Relaxed point defects in Zn2GeO4 (P4122)

Each is one defect in a periodic cell, named by the atoms that it adds and removes. Nearby atoms may have rearranged, and its site needn't be the most stable one. Unless it was free, the lattice is the bulk crystal's, which may come from another functional.

Zn in place of one O atom (Ge16O63Zn33, charge -2), loosely relaxed in r2SCAN:
112
Lattice="5.9345 5.9345 -8.2563 5.9345 -5.9345 -8.2563 -5.9345 5.9345 -8.2563" pbc="T T T"
Ge 2.959 4.447 -20.626
Zn 5.914 4.437 -20.648
O 4.318 5.735 -20.605
O 7.575 3.054 -20.509
Zn 4.437 7.416 -19.593
O 6.154 1.601 -18.71
O 2.842 4.328 -18.73
Ge 7.429 2.978 -18.599
O 6.168 4.351 -18.627
O 2.795 1.607 -18.452
O 8.817 1.615 -18.449
O 2.837 7.531 -18.417
Zn 4.473 4.477 -17.621
O 1.315 3.023 -16.757
Zn 5.947 1.25 -16.704
O 7.662 2.884 -16.723
O 1.583 8.785 -16.662
O 1.522 0.095 -16.582
O 5.062 3.02 -16.584
O 4.367 0.049 -16.52
O 7.615 0.168 -16.545
O 10.298 0.207 -16.549
Ge 2.943 1.364 -16.525
Zn 0.034 1.47 -16.472
Ge 8.941 1.492 -16.545
O 1.553 6.142 -16.511
O 4.282 6.096 -16.52
Ge 2.932 7.392 -16.505
Zn 1.387 4.484 -15.491
Zn 1.471 10.381 -15.478
Ge 5.076 2.942 -14.772
O 6.116 1.41 -14.58
O 9.021 1.617 -14.631
O 3.035 7.547 -14.61
Zn 10.395 -0.016 -14.467
O -0.211 10.248 -14.468
Zn 4.524 0.082 -14.447
O -0.284 1.574 -14.378
Ge -1.488 2.968 -14.434
O -0.237 4.342 -14.419
O 5.994 4.478 -14.42
Zn -1.463 5.938 -14.423
Zn 4.406 5.852 -14.447
O -0.212 7.533 -14.42
Zn 3.023 2.324 -14.343
O 2.852 4.46 -14.218
Zn 1.475 7.392 -13.401
Zn 1.341 1.369 -13.305
Zn 7.569 1.47 -13.344
O 4.33 -2.832 -12.568
O -1.649 3.065 -12.514
O -1.624 8.995 -12.54
Ge 2.966 -1.463 -12.405
Zn 5.926 -1.41 -12.442
O 4.316 -0.153 -12.402
O 7.554 -0.201 -12.392
O 4.273 5.819 -12.391
O 1.545 -0.273 -12.339
Zn -0.024 4.499 -12.338
Ge 2.934 4.477 -12.338
Zn 5.858 4.517 -12.333
O -1.638 5.741 -12.333
O 1.551 5.779 -12.339
O 7.53 -2.857 -12.25
O 7.515 3.07 -12.216
O 4.319 3.265 -12.204
O 1.497 3.131 -12.108
Zn 4.376 1.546 -11.403
Zn -1.533 7.421 -11.325
O 2.897 -1.6 -10.503
O -3.106 4.309 -10.47
O 6.08 -4.318 -10.404
O 6.058 -1.554 -10.422
O 2.789 4.393 -10.381
Ge 7.335 -2.944 -10.33
Zn 1.446 0.018 -10.325
Zn 7.337 0 -10.323
O 0.147 1.607 -10.29
O 6.09 1.602 -10.349
Ge 1.424 3.006 -10.259
Ge 7.37 2.964 -10.313
O 6.116 4.333 -10.257
Zn 1.459 5.943 -10.336
O 0.136 4.355 -10.22
O 2.823 1.626 -10.139
Zn 4.462 -1.492 -9.304
Zn -1.542 4.363 -9.289
Zn 4.423 4.46 -9.31
O 1.573 2.856 -8.362
O 1.602 0.204 -8.252
O 4.306 0.184 -8.268
Zn 5.899 1.449 -8.269
Ge 2.952 1.485 -8.256
Zn -0.028 1.394 -8.222
O 4.352 -3.049 -8.094
O -1.63 2.815 -8.096
O 4.309 2.864 -8.094
Zn 1.625 -1.478 -7.319
Zn 1.468 4.48 -7.23
O 3.049 1.6 -6.34
O -0.231 1.581 -6.166
Ge -1.496 2.963 -6.2
Ge 4.44 2.958 -6.191
O -0.203 4.324 -6.232
O -2.869 4.345 -6.054
O 3.077 -1.604 -6.013
O 3.062 4.33 -6.033
Zn 1.439 1.468 -5.153
Ge 2.934 -1.479 -4.109
O 1.584 -0.191 -4.13
Zn -1.51 1.523 -3.136
Zn 1.379 0.015 -2.091

Zn in place of one O atom (Ge16O63Zn33, charge +3, atomic moments summing to 0.6 μB), loosely relaxed in r2SCAN:
112
Lattice="5.9345 5.9345 -8.2563 5.9345 -5.9345 -8.2563 -5.9345 5.9345 -8.2563" pbc="T T T"
Zn 4.517 5.92 -22.756
O 4.316 3.123 -20.78
Zn 5.903 4.54 -20.639
O 4.196 5.858 -20.625
O 7.519 3.083 -20.495
O 2.795 4.39 -18.764
O 6.093 1.603 -18.647
Ge 7.378 2.977 -18.608
O 6.094 4.341 -18.575
O 2.828 1.636 -18.435
O 8.726 1.564 -18.4
O 2.852 7.542 -18.445
Zn 4.412 4.481 -17.587
Zn 5.823 1.508 -16.684
O 7.471 2.843 -16.678
O 1.581 2.883 -16.67
O 1.607 8.799 -16.657
O 1.565 0.206 -16.481
O 4.3 0.218 -16.525
O 10.19 0.2 -16.535
Ge 2.904 1.481 -16.544
Ge 8.865 1.504 -16.508
O 1.598 6.144 -16.474
O 4.328 6.123 -16.535
Zn -0.006 7.395 -16.488
Ge 2.967 7.411 -16.501
O 4.311 2.863 -16.36
O 7.426 0.239 -16.262
Zn 7.433 4.428 -15.467
Zn 1.415 4.476 -15.49
Zn 1.453 10.385 -15.486
O 3.08 1.62 -14.605
O 8.949 1.615 -14.578
O 3.077 7.543 -14.603
Zn 4.323 -0.035 -14.484
Ge 4.28 3.091 -14.484
O 5.724 4.232 -14.485
O -0.22 1.617 -14.434
O -0.207 4.331 -14.425
Zn -1.446 5.948 -14.426
Zn 4.505 5.963 -14.434
O -0.198 7.547 -14.399
Ge -1.471 8.901 -14.443
O -0.199 10.276 -14.449
Zn 6.851 0.688 -14.334
O 3.002 4.398 -14.299
Zn 1.445 1.506 -13.394
Zn 1.485 7.432 -13.425
O 7.472 -0.154 -12.579
Zn 8.526 1.51 -12.616
O 4.303 3.058 -12.59
O -1.683 3 -12.514
Ge 2.93 -1.474 -12.396
Ge 8.865 -1.499 -12.409
O 1.582 -0.176 -12.411
O 4.305 -0.169 -12.414
Zn -0.009 4.495 -12.358
Ge 2.938 4.496 -12.369
Zn 5.912 4.461 -12.388
O 4.324 5.74 -12.375
O 1.584 5.761 -12.411
Zn 5.859 -1.479 -12.344
O -1.607 5.73 -12.332
O 7.498 -2.834 -12.24
O 1.596 3.09 -12.216
O 7.525 3.104 -12.188
Zn 4.462 1.49 -11.355
Zn -1.532 7.437 -11.391
Zn 4.401 7.418 -11.353
Zn -1.342 1.503 -11.167
O 2.848 -1.619 -10.485
O 2.852 4.356 -10.465
O -3.098 4.367 -10.446
Zn 1.402 5.941 -10.367
O 6.078 -4.302 -10.339
Ge 7.366 -2.951 -10.325
O 6.087 -1.584 -10.304
Zn 1.492 -0.021 -10.292
O 0.276 1.584 -10.285
O 6.13 1.615 -10.339
Ge 1.518 2.969 -10.305
Ge 7.375 3.014 -10.275
O 0.203 4.323 -10.263
O 6.086 4.348 -10.288
Zn 7.308 -0.002 -10.243
O 2.897 1.608 -10.157
Zn 4.414 -1.473 -9.278
Zn -1.497 4.445 -9.289
Zn 4.428 4.44 -9.268
O 1.626 2.819 -8.413
Zn 5.888 -4.485 -8.27
O 4.351 0.181 -8.259
O 1.626 0.164 -8.212
Zn 0.023 1.411 -8.22
Ge 2.99 1.448 -8.247
O 4.277 -3.062 -8.089
O -1.602 2.86 -8.105
O 4.335 2.86 -8.086
Zn 1.498 4.288 -7.231
O 3.078 1.612 -6.334
Ge 4.451 -2.938 -6.195
O -0.187 1.631 -6.165
Ge -1.494 2.967 -6.2
O -0.203 4.381 -6.225
O -2.888 4.328 -6.053
O 3.069 -1.598 -6.005
O 3.071 4.333 -6.046
Zn 1.488 1.489 -5.163
O -1.633 3.079 -4.293
O 1.564 -0.178 -4.154
Ge 2.937 -1.426 -4.099
Zn 1.378 0.023 -2.076

Zn in place of one O atom (Ge16O63Zn33, charge -1, atomic moments summing to 0.8 μB), loosely relaxed in r2SCAN:
112
Lattice="5.9345 5.9345 -8.2563 5.9345 -5.9345 -8.2563 -5.9345 5.9345 -8.2563" pbc="T T T"
Ge 2.965 4.447 -20.629
Zn 5.913 4.443 -20.639
O 4.323 5.744 -20.617
O 7.571 3.077 -20.519
Zn 4.423 7.418 -19.589
O 6.155 1.61 -18.717
O 2.853 4.331 -18.733
Ge 7.435 2.982 -18.615
O 6.16 4.346 -18.596
O 8.817 1.632 -18.451
O 2.827 1.607 -18.384
O 2.84 7.535 -18.414
Zn 4.471 4.463 -17.595
Zn 5.942 1.266 -16.727
O 7.594 2.875 -16.724
O 1.44 2.972 -16.728
O 1.588 8.787 -16.661
O 1.506 0.106 -16.563
O 7.602 0.161 -16.559
O 10.279 0.209 -16.56
O 4.742 2.874 -16.575
O 4.336 0.09 -16.511
Ge 2.905 1.379 -16.469
Zn 0.005 1.472 -16.516
Ge 8.917 1.491 -16.547
O 1.565 6.142 -16.507
O 4.293 6.098 -16.523
Ge 2.941 7.399 -16.504
Zn 1.393 4.492 -15.492
Zn 1.472 10.376 -15.477
Ge 5.068 2.886 -14.722
O 6.152 1.397 -14.606
O 9.025 1.619 -14.638
O 3.046 7.546 -14.607
Zn 4.603 0.042 -14.47
Zn 10.394 -0.02 -14.485
O 5.97 4.441 -14.481
Zn 4.423 5.848 -14.458
O -0.208 10.254 -14.464
O -0.276 1.589 -14.42
O -0.233 4.342 -14.432
Zn -1.458 5.946 -14.426
O -0.207 7.538 -14.421
Zn 2.978 2.326 -14.241
O 2.863 4.427 -14.215
Zn 1.478 7.408 -13.41
Zn 7.586 1.459 -13.335
Zn 1.206 1.41 -13.229
O 4.335 -2.821 -12.564
O -1.641 3.065 -12.526
O -1.618 8.999 -12.536
Ge 2.97 -1.447 -12.419
Zn 5.929 -1.425 -12.415
O 1.551 -0.243 -12.361
O 7.551 -0.21 -12.386
O 4.317 -0.128 -12.431
O 1.558 5.781 -12.354
O 4.292 5.819 -12.392
Zn -0.032 4.517 -12.346
Ge 2.947 4.503 -12.333
Zn 5.868 4.508 -12.343
O -1.642 5.75 -12.336
O 7.543 -2.87 -12.235
O 7.515 3.071 -12.22
O 4.303 3.244 -12.224
O 1.503 3.115 -12.14
Zn 4.401 1.541 -11.36
Zn -1.539 7.424 -11.32
O 2.893 -1.582 -10.512
O -3.102 4.313 -10.475
O 6.099 -4.314 -10.383
O 6.081 -1.571 -10.378
O 2.787 4.39 -10.398
Ge 7.372 -2.948 -10.323
Zn 1.448 0.014 -10.318
Zn 7.351 0 -10.317
O 0.156 1.605 -10.316
O 6.103 1.6 -10.342
Ge 1.427 3.002 -10.27
Ge 7.375 2.968 -10.31
O 6.115 4.332 -10.267
Zn 1.454 5.946 -10.344
O 0.136 4.351 -10.245
O 2.825 1.628 -10.143
Zn 4.457 -1.479 -9.306
Zn -1.54 4.386 -9.288
Zn 4.424 4.459 -9.311
O 1.573 2.861 -8.376
O 1.606 0.212 -8.256
O 4.31 0.191 -8.272
Ge 2.957 1.493 -8.256
Zn 5.907 1.452 -8.263
Zn -0.023 1.405 -8.23
O 4.333 -3.043 -8.105
O -1.618 2.825 -8.101
O 4.312 2.87 -8.096
Zn 1.639 -1.466 -7.328
Zn 1.487 4.475 -7.231
O 3.054 1.605 -6.342
Ge 4.437 -2.955 -6.19
O -0.226 1.572 -6.164
Ge -1.486 2.955 -6.202
Ge 4.444 2.961 -6.189
O -0.179 4.304 -6.225
O -2.854 4.352 -6.059
O 3.078 -1.596 -6.021
O 3.067 4.332 -6.032
Zn 1.447 1.47 -5.158
Ge 2.937 -1.476 -4.114
O 1.579 -0.195 -4.134
Zn -1.492 1.529 -3.131
Zn 1.399 0.01 -2.081

Zn in place of one Ge atom (Ge15O64Zn33, charge -2), relaxed in r2SCAN:
112
Lattice="5.9345 5.9345 -8.2563 5.9345 -5.9345 -8.2563 -5.9345 5.9345 -8.2563" pbc="T T T"
Zn 4.521 5.936 -22.724
Zn 5.926 4.49 -20.64
O 4.333 5.752 -20.631
O 7.534 3.074 -20.488
Zn 4.447 7.421 -19.611
O 2.859 4.354 -18.748
O 2.782 1.616 -18.579
O 6.118 1.611 -18.629
Ge 7.396 2.968 -18.577
O 6.119 4.336 -18.561
O 8.781 1.609 -18.422
O 2.862 7.526 -18.424
Zn 4.428 4.415 -17.527
O 1.474 2.94 -16.72
O 7.546 2.869 -16.673
O 1.602 8.765 -16.674
O 1.462 0.075 -16.513
O 4.476 0.075 -16.514
O 7.546 0.2 -16.489
O 10.259 0.201 -16.537
Zn 0.056 1.448 -16.51
Zn 2.969 1.428 -16.515
Zn 5.881 1.448 -16.516
Ge 8.902 1.482 -16.513
O 1.603 6.12 -16.486
O 4.333 6.12 -16.54
Ge 2.968 7.393 -16.513
O 4.461 2.94 -16.307
Zn 1.508 4.415 -15.499
Zn 7.406 4.434 -15.464
Zn 1.477 10.368 -15.494
O 9.024 1.61 -14.605
O 3.073 7.526 -14.602
Zn 4.461 0.02 -14.506
Ge -1.46 2.968 -14.45
O -0.182 4.336 -14.465
O -0.197 10.245 -14.46
O -0.182 1.611 -14.398
O 3.153 1.616 -14.449
O 5.785 1.612 -14.387
Ge 4.469 2.953 -14.449
O 5.769 4.353 -14.412
Zn -1.438 5.929 -14.446
Zn 4.498 5.922 -14.447
O -0.192 7.533 -14.427
Ge -1.48 8.899 -14.448
O 3.076 4.354 -14.278
Zn 1.533 1.492 -13.439
Zn 7.438 1.502 -13.419
Zn 1.489 7.42 -13.415
O -1.613 9.014 -12.552
O -1.599 3.074 -12.539
O 4.355 3.122 -12.502
Ge 2.964 -1.47 -12.394
Ge 8.895 -1.465 -12.39
Zn 5.934 -1.413 -12.407
O 1.595 -0.194 -12.408
O 4.321 -0.194 -12.358
O 7.554 -0.165 -12.419
Ge -2.963 4.465 -12.376
Zn 0.009 4.49 -12.386
Ge 2.975 4.469 -12.38
Zn 5.936 4.521 -12.363
O -1.594 5.74 -12.363
O 1.602 5.752 -12.395
O 4.315 5.769 -12.351
O 7.515 -2.812 -12.268
O 1.614 3.079 -12.219
O 7.557 3.073 -12.226
Zn 4.447 1.499 -11.393
Zn 4.432 7.436 -11.351
Zn -1.532 7.427 -11.332
O 2.855 -1.605 -10.479
O -3.061 4.307 -10.477
O 2.861 4.337 -10.463
O 6.085 -4.322 -10.384
O 6.101 -1.582 -10.358
O 6.122 1.599 -10.355
Ge 7.401 -2.982 -10.322
Zn 1.439 -0.005 -10.324
Zn 7.372 -0.013 -10.323
O 0.193 1.599 -10.343
Ge 1.482 2.964 -10.322
Ge 7.412 2.965 -10.325
O 0.198 4.31 -10.31
O 6.124 4.315 -10.312
Zn 1.414 5.935 -10.302
Zn -4.462 5.955 -10.265
O 2.865 1.6 -10.165
Zn 4.465 -1.5 -9.306
Zn -1.476 4.433 -9.276
Zn 4.466 4.467 -9.288
O 1.604 2.857 -8.409
O 4.328 0.184 -8.284
Zn 5.935 1.431 -8.265
Ge 2.968 1.471 -8.257
O 1.608 0.184 -8.23
Zn 0.001 1.43 -8.248
O 4.324 -3.065 -8.098
O -1.601 2.83 -8.096
O 4.332 2.857 -8.105
Zn 1.469 4.467 -7.225
O 3.071 1.601 -6.349
O -0.186 1.598 -6.159
Ge -1.475 2.964 -6.188
O -0.188 4.314 -6.201
O 3.075 4.337 -6.051
O 3.081 -1.605 -6.035
O -2.872 4.306 -6.037
Zn 1.49 1.499 -5.121
O -1.621 3.073 -4.288
O 1.615 -0.194 -4.157

Zn in place of one Ge atom (Ge15O64Zn33, charge -1, atomic moments summing to 0.9 μB), relaxed in r2SCAN:
112
Lattice="5.9345 5.9345 -8.2563 5.9345 -5.9345 -8.2563 -5.9345 5.9345 -8.2563" pbc="T T T"
Zn 4.517 5.938 -22.711
Zn 5.928 4.492 -20.64
O 4.333 5.752 -20.627
O 7.532 3.07 -20.485
Zn 4.447 7.42 -19.607
O 2.861 4.344 -18.748
O 2.793 1.608 -18.581
O 6.112 1.607 -18.611
Ge 7.394 2.966 -18.577
O 6.114 4.33 -18.553
O 8.78 1.606 -18.417
O 2.86 7.531 -18.423
Zn 4.428 4.42 -17.531
O 1.514 2.907 -16.71
O 7.534 2.858 -16.663
O 1.606 8.776 -16.672
O 1.523 0.109 -16.51
O 4.418 0.108 -16.518
O 7.537 0.194 -16.484
O 10.27 0.196 -16.543
Zn 0.027 1.452 -16.522
Zn 2.969 1.471 -16.514
Zn 5.91 1.45 -16.504
Ge 8.902 1.479 -16.513
O 1.605 6.117 -16.488
O 4.33 6.117 -16.538
Ge 2.968 7.395 -16.513
O 4.418 2.905 -16.317
Zn 1.507 4.42 -15.496
Zn 7.413 4.442 -15.463
Zn 1.488 10.365 -15.484
O 9.025 1.605 -14.61
O 3.075 7.53 -14.604
Zn 4.458 0.022 -14.469
O -0.178 4.33 -14.472
Zn -1.432 5.93 -14.451
Ge -1.474 8.904 -14.456
O -0.187 10.257 -14.472
O -0.176 1.607 -14.416
O 3.142 1.607 -14.446
O 5.778 1.605 -14.402
Ge 4.458 2.946 -14.43
Ge -1.458 2.967 -14.449
O 5.756 4.334 -14.436
Zn 4.497 5.922 -14.447
O -0.189 7.538 -14.431
O 3.076 4.342 -14.278
Zn 1.521 1.497 -13.416
Zn 7.436 1.499 -13.418
Zn 1.489 7.42 -13.419
O -1.607 9.022 -12.558
O -1.597 3.071 -12.542
O 4.357 3.116 -12.498
Ge 2.962 -1.472 -12.382
Ge 8.895 -1.463 -12.393
Zn 5.935 -1.418 -12.4
O 1.595 -0.195 -12.402
O 7.55 -0.168 -12.418
Ge -2.961 4.463 -12.388
Zn 0.007 4.492 -12.386
Ge 2.975 4.471 -12.377
Zn 5.936 4.515 -12.371
O -1.595 5.74 -12.368
O 1.603 5.752 -12.4
O 4.321 5.765 -12.352
O 7.514 -2.818 -12.272
O 4.324 -0.197 -12.341
O 1.609 3.087 -12.213
O 7.553 3.076 -12.226
Zn 4.443 1.497 -11.37
Zn -1.521 7.432 -11.354
Zn 4.433 7.434 -11.352
O 2.85 -1.61 -10.47
O -3.062 4.316 -10.482
O 2.855 4.341 -10.463
O 6.092 -4.328 -10.368
O 6.125 1.604 -10.352
Ge 7.412 -2.987 -10.34
O 6.113 -1.599 -10.336
Zn 1.433 -0.005 -10.319
Zn 7.373 -0.012 -10.323
O 0.19 1.603 -10.34
Ge 1.475 2.969 -10.315
Ge 7.412 2.966 -10.323
O 0.189 4.322 -10.299
O 6.135 4.333 -10.299
Zn 1.419 5.937 -10.316
Zn -4.456 5.958 -10.305
O 2.857 1.604 -10.163
Zn 4.458 -1.492 -9.307
Zn -1.485 4.43 -9.285
Zn 4.458 4.451 -9.299
O 1.602 2.857 -8.406
O 4.329 0.185 -8.286
Zn 5.938 1.432 -8.265
Ge 2.968 1.469 -8.257
O 1.607 0.184 -8.228
Zn -0.001 1.431 -8.249
O 4.334 -3.075 -8.107
O -1.604 2.841 -8.098
O 4.333 2.857 -8.109
Zn 1.478 4.45 -7.214
O 3.079 1.604 -6.352
O -0.189 1.602 -6.162
Ge -1.476 2.965 -6.19
O -0.198 4.331 -6.213
O 3.082 4.341 -6.051
O 3.085 -1.61 -6.043
O -2.87 4.315 -6.031
Zn 1.493 1.498 -5.144
O -1.618 3.076 -4.287
O 1.61 -0.197 -4.174

Ge in place of one O atom (Ge17O63Zn32, charge +2), loosely relaxed in r2SCAN:
112
Lattice="5.9345 5.9345 -8.2563 5.9345 -5.9345 -8.2563 -5.9345 5.9345 -8.2563" pbc="T T T"
Zn 4.499 5.927 -22.72
Zn 5.941 4.524 -20.662
Ge 2.998 4.414 -20.625
O 4.327 5.757 -20.611
O 7.556 3.094 -20.505
O 6.141 1.612 -18.707
O 2.859 4.286 -18.725
Ge 7.418 2.988 -18.613
O 6.141 4.346 -18.584
O 2.796 1.579 -18.502
Zn 1.498 5.89 -18.507
Ge 1.518 8.918 -18.515
O 8.775 1.622 -18.428
O 2.896 7.543 -18.386
Zn 4.458 4.537 -17.638
Zn 5.878 1.434 -16.744
O 1.555 2.85 -16.721
O 7.485 2.86 -16.685
O 1.535 0.138 -16.584
O 4.309 0.213 -16.644
Ge 2.854 1.438 -16.635
O 4.3 2.847 -16.562
O 1.636 8.778 -16.625
O 7.456 0.245 -16.451
O 10.2 0.187 -16.541
Ge 8.859 1.487 -16.508
O 4.351 6.115 -16.497
Ge 2.991 7.397 -16.479
O 1.64 6.104 -16.44
Zn 0.033 7.357 -16.436
Zn 1.474 4.414 -15.494
Zn 1.421 10.377 -15.524
O 2.942 1.517 -14.769
Ge 4.376 3.061 -14.767
Zn 4.2 -0.132 -14.716
O 9.025 1.618 -14.604
O 3.108 7.533 -14.566
O -0.193 1.602 -14.457
Ge -1.453 2.974 -14.457
O -0.172 4.327 -14.474
O 5.748 4.336 -14.515
O -0.199 10.27 -14.471
Zn -1.42 5.931 -14.442
Zn 4.529 5.963 -14.407
O -0.181 7.545 -14.401
Ge -1.473 8.905 -14.446
O 3.081 4.252 -14.263
Zn 1.471 1.497 -13.445
Zn 1.495 7.41 -13.404
Ge 5.461 1.624 -13.243
Zn 7.839 1.426 -13.138
O 4.336 -2.76 -12.528
O 4.365 0.044 -12.472
O -1.584 3.061 -12.539
O -1.587 9.013 -12.539
Ge 2.933 -1.444 -12.399
Zn 5.941 -1.398 -12.411
O 1.616 -0.155 -12.407
Ge -2.93 4.474 -12.364
Zn 0.029 4.487 -12.393
Zn 5.963 4.499 -12.375
O -1.575 5.737 -12.356
O 1.646 5.709 -12.434
O 4.342 5.696 -12.353
O 7.596 -0.266 -12.331
Ge 2.989 4.411 -12.344
O 7.524 -2.864 -12.248
O 1.658 3.042 -12.205
O 4.481 2.963 -12.238
O 7.604 3.106 -12.171
Zn -1.515 7.42 -11.39
Zn 4.41 7.441 -11.386
Zn -1.458 1.491 -11.329
Zn 4.445 1.453 -10.882
O 2.883 -1.555 -10.504
O -3.054 4.348 -10.451
O 6.069 -4.326 -10.38
Ge 7.35 -2.968 -10.366
O 2.86 4.32 -10.448
Zn 1.473 5.941 -10.359
O 6.095 -1.584 -10.328
Zn 1.413 0.011 -10.287
O 0.177 1.624 -10.303
Ge 1.456 2.979 -10.278
O 6.131 4.3 -10.264
O 0.206 4.351 -10.302
O 6.214 1.57 -10.25
O 2.777 1.583 -10.077
Zn 4.447 -1.492 -9.274
Zn -1.469 4.391 -9.323
Zn 4.451 4.44 -9.266
O 1.586 2.885 -8.365
Zn 5.875 -4.511 -8.296
O 4.325 0.203 -8.29
O 1.586 0.196 -8.175
Zn 0.005 1.456 -8.213
Ge 2.937 1.475 -8.182
O 4.293 -3.071 -8.105
O 4.323 2.847 -8.089
O -1.597 2.867 -8.07
Zn 1.535 -1.486 -7.213
Zn 1.475 4.478 -7.197
O 3.092 1.595 -6.308
Ge -1.47 2.977 -6.175
O -0.264 4.433 -6.235
O -0.178 1.65 -6.118
O 3.101 -1.607 -6.023
O -2.926 4.309 -6.041
O 3.072 4.326 -6.028
Zn 1.505 1.481 -5.141
O 1.614 -0.205 -4.171
Zn 1.374 -0.008 -2.125

Ge in place of one O atom (Ge17O63Zn32, charge +4), loosely relaxed in r2SCAN:
112
Lattice="5.9345 5.9345 -8.2563 5.9345 -5.9345 -8.2563 -5.9345 5.9345 -8.2563" pbc="T T T"
Zn 4.52 5.899 -22.759
O 4.326 3.12 -20.788
Zn 5.921 4.525 -20.653
O 4.181 5.867 -20.633
O 7.53 3.081 -20.509
O 2.776 4.418 -18.795
O 6.101 1.599 -18.703
Ge 7.381 2.983 -18.63
O 6.1 4.342 -18.589
O 2.869 7.533 -18.48
O 8.72 1.539 -18.416
O 2.826 1.646 -18.447
Zn 4.414 4.49 -17.611
Zn 5.787 1.485 -16.788
O 7.462 2.819 -16.696
O 1.58 2.89 -16.683
O 1.619 8.79 -16.679
Ge 2.9 1.482 -16.554
O 4.341 6.124 -16.557
O 1.559 0.212 -16.483
O 4.298 0.217 -16.533
O 10.164 0.196 -16.516
Ge 8.867 1.504 -16.545
O 1.608 6.15 -16.477
Zn 0.003 7.401 -16.496
Ge 2.986 7.411 -16.516
O 4.319 2.861 -16.381
O 7.391 0.255 -16.12
Zn 7.437 4.427 -15.49
Zn 1.4 4.484 -15.507
Zn 1.455 10.373 -15.505
O 3.106 1.625 -14.616
O 8.811 1.591 -14.558
O 3.088 7.537 -14.62
Zn 4.312 -0.064 -14.509
Ge 4.255 3.126 -14.52
O 5.725 4.221 -14.513
Ge -1.456 8.892 -14.458
O -0.189 10.272 -14.455
O -0.259 1.609 -14.431
Ge -1.474 3.017 -14.435
O -0.202 4.333 -14.429
Zn -1.441 5.95 -14.43
Zn 4.52 5.971 -14.45
O -0.189 7.541 -14.407
Ge 6.956 0.962 -14.341
O 2.988 4.415 -14.324
Zn 1.498 7.438 -13.451
Zn 1.448 1.504 -13.4
O 7.476 -0.123 -12.782
O 4.307 3.058 -12.632
O -1.669 2.989 -12.513
O 1.591 5.754 -12.453
Ge 2.938 -1.476 -12.41
Zn 5.857 -1.468 -12.378
Ge 8.879 -1.522 -12.435
O 1.585 -0.176 -12.417
O 4.306 -0.169 -12.439
Zn 8.618 1.478 -12.428
Zn -0.002 4.483 -12.36
Ge 2.947 4.491 -12.388
Zn 5.916 4.451 -12.41
O 4.331 5.733 -12.399
O 7.492 -2.82 -12.263
O -1.604 5.714 -12.341
O 1.606 3.09 -12.224
O 7.537 3.09 -12.202
Zn 4.474 1.492 -11.386
Zn -1.551 7.423 -11.422
Zn 4.415 7.409 -11.386
Zn -1.265 1.495 -11.135
O 2.857 -1.633 -10.492
O -3.098 4.366 -10.451
O 2.867 4.374 -10.482
Zn 1.41 5.951 -10.46
O 6.15 1.6 -10.37
O 6.073 -4.302 -10.34
Ge 7.36 -2.952 -10.343
O 6.079 -1.586 -10.331
Zn 1.523 -0.022 -10.302
O 0.328 1.591 -10.267
Ge 1.554 2.985 -10.303
Ge 7.371 3.019 -10.286
O 0.229 4.339 -10.257
O 6.082 4.346 -10.302
Zn 7.292 -0.022 -10.195
O 2.928 1.619 -10.165
Zn 4.414 -1.479 -9.283
Zn -1.488 4.44 -9.298
Zn 4.43 4.435 -9.273
O 1.662 2.826 -8.416
Zn 5.884 -4.485 -8.273
O 4.371 0.171 -8.264
Ge 3.013 1.444 -8.257
O 1.649 0.159 -8.225
Zn 0.05 1.411 -8.218
O 4.25 -3.075 -8.061
O -1.594 2.851 -8.125
O 4.359 2.853 -8.097
Zn 1.469 4.253 -7.193
O 3.09 1.605 -6.34
O -0.177 1.628 -6.18
Ge -1.492 2.959 -6.211
O -0.233 4.366 -6.24
O -2.9 4.31 -6.063
O 3.089 4.317 -6.063
O 3.068 -1.618 -6.007
Zn 1.491 1.482 -5.177
O -1.632 3.074 -4.303
O 1.562 -0.182 -4.162
Ge 2.932 -1.429 -4.1
Zn 1.375 0.022 -2.085
